Relaxed crystal structures

Li5In4 (P-3m1), relaxed in r2SCAN:
{"group": "P-3m1", "cell": {"a": 4.765, "c": 8.832}, "sites": [["Li", "1a", 0, 0, 0], ["Li", "2d", "1/3", "2/3", 0.12], ["Li", "2d", "1/3", "2/3", 0.4512], ["In", "2c", 0, 0, 0.3322], ["In", "2d", "1/3", "2/3", 0.7914]]}

Li2NiIn (F-43m), relaxed in r2SCAN:
{"group": "F-43m", "cell": {"a": 6.162}, "sites": [["In", "4a", 0, 0, 0], ["Ni", "4c", 0.25, 0.25, 0.25], ["Li", "4b", 0.5, 0.5, 0.5], ["Li", "4d", 0.75, 0.75, 0.75]]}

Li3Rh3In2 (I-42d), no spin, relaxed in r2SCAN:
{"group": "I-42d", "cell": {"a": 6.196, "c": 12.498}, "sites": [["Li", "4a", 0, 0, 0], ["Rh", "4b", 0, 0, 0.5], ["Li", "8d", 0.2617, 0.25, 0.125], ["Rh", "8c", 0, 0, 0.2448], ["In", "8d", 0.741, 0.25, 0.125]]}

Li3Rh3In2 (Pn-3m), relaxed in r2SCAN:
{"group": "Pn-3m", "origin": 1, "cell": {"a": 6.197}, "sites": [["Li", "2a", 0, 0, 0], ["Li", "4b", 0.25, 0.25, 0.25], ["In", "4c", 0.75, 0.75, 0.75], ["Rh", "6d", 0, 0.5, 0.5]]}

LiRh2In (Fm-3m), relaxed in r2SCAN:
{"group": "Fm-3m", "cell": {"a": 6.179}, "sites": [["In", "4a", 0, 0, 0], ["Li", "4b", 0.5, 0.5, 0.5], ["Rh", "8c", 0.25, 0.25, 0.25]]}

Li3Ir3In2 (Pn-3m), no spin, relaxed in r2SCAN:
{"group": "Pn-3m", "origin": 1, "cell": {"a": 6.204}, "sites": [["Li", "2a", 0, 0, 0], ["Li", "4b", 0.25, 0.25, 0.25], ["In", "4c", 0.75, 0.75, 0.75], ["Ir", "6d", 0, 0.5, 0.5]]}
